Relaxed surfaces of Ba5Fe8Co2As10 (I4/m)

Miller indices refer to the conventional cell with roughly a = 9.0 Å, c = 13.1 Å. A slab's termination, or an adsorbate's site, needn't be the most stable one. Unless it was free, the lattice is the bulk crystal's, which may come from another functional.

A (110) slab (20 As, 10 Ba, 4 Co and 16 Fe atoms, net moment 1.4 μB), relaxed in r2SCAN with the first 18 atoms held:
50
Lattice="9.1079 0 0 0.376 9.1002 0 0 0 28.6413" pbc="T T F"
As 5.198 1.302 12.377
As 7.969 3.96 12.377
Ba 2.222 7.177 12.395
Fe 1.181 3.53 13.011
Fe 5.908 8.065 13.011
As 1.507 1.2 13.666
Ba 4.865 4.422 13.666
As 8.223 7.644 13.666
Fe 3.821 0.779 14.321
Fe 8.548 5.314 14.321
Ba 7.508 1.667 14.937
As 1.761 4.884 14.954
As 4.532 7.542 14.954
Fe 2.114 2.578 15.591
Fe 6.821 7.095 15.591
Ba 1.438 7.994 16.248
As 4.41 2.124 16.263
As 7.179 4.781 16.263
As 5.428 0.032 8.314
Fe 8.033 5.546 8.309
As 8.737 3.304 8.41
Ba 3.099 6.756 8.509
Fe 1.698 2.73 9.431
Fe 6.711 7.305 9.408
Ba 5.582 3.311 9.596
As 2.459 0.491 9.819
As 9.055 6.886 9.914
Co 0.197 4.512 10.436
Co 5.021 8.972 10.519
Ba 8.324 0.887 10.844
As 2.594 4.168 11.079
As 5.281 6.643 11.138
Fe 2.903 1.81 11.759
Fe 7.62 6.261 11.779
Co 5.138 8.933 16.823
Co 0.383 4.323 16.902
As 7.466 8.568 17.434
As 0.701 1.99 17.51
Ba 4.072 5.237 17.782
Fe 7.779 6.215 18.102
Fe 3.042 1.622 18.188
As 3.712 8.327 18.696
As 0.866 5.635 18.793
Ba 6.805 2.786 18.995
Fe 1.604 3.389 19.209
Fe 6.037 7.949 19.157
Ba 0.495 8.43 20.151
Fe 4.368 0.541 20.312
As 3.666 2.786 20.263
As 6.852 6.12 20.278

A (110) slab (20 As, 10 Ba, 4 Co and 16 Fe atoms, net moment 0.9 μB), relaxed in r2SCAN with the first 20 atoms held:
50
Lattice="9.1079 0 0 0.376 9.1002 0 0 0 28.0045" pbc="T T F"
Fe 1.181 3.53 11.74
Fe 5.908 8.065 11.74
As 1.507 1.2 12.395
Ba 4.865 4.422 12.395
As 8.223 7.644 12.395
Fe 3.821 0.779 13.05
Fe 8.548 5.314 13.05
Ba 7.508 1.667 13.666
As 1.761 4.884 13.684
As 4.532 7.542 13.684
Fe 2.114 2.578 14.321
Fe 6.821 7.095 14.321
As 4.41 2.124 14.993
As 7.179 4.781 14.993
Ba 1.438 7.994 14.978
Co 0.359 4.346 15.606
Co 5.127 8.921 15.606
As 0.7 2.041 16.218
Ba 4.049 5.273 16.233
As 7.415 8.485 16.218
Fe 6.622 7.543 8.309
As 2.51 0.595 8.371
Fe 1.573 2.746 8.351
As 8.768 6.633 8.423
Ba 5.572 3.694 8.55
Co 0.293 4.582 9.364
Co 4.861 8.966 9.415
Ba 8.41 0.777 9.774
As 2.595 4.157 9.866
As 5.219 6.648 9.896
Fe 2.941 1.779 10.47
Fe 7.572 6.226 10.496
Ba 2.164 7.226 10.885
As 5.243 1.336 11.101
As 7.938 3.919 11.109
Fe 2.982 1.573 16.876
Fe 7.792 6.184 16.875
As 1.008 5.778 17.51
As 3.676 8.334 17.506
Ba 6.678 2.535 17.81
Fe 1.27 3.407 18.137
Fe 6.031 7.972 18.135
As 3.528 2.919 18.801
As 6.422 5.697 18.798
Ba 0.502 8.972 19
Fe 4.19 0.659 19.173
Fe 8.653 4.946 19.175
Ba 3.508 5.837 20.065
As 0.289 3.018 20.234
As 6.458 8.93 20.235
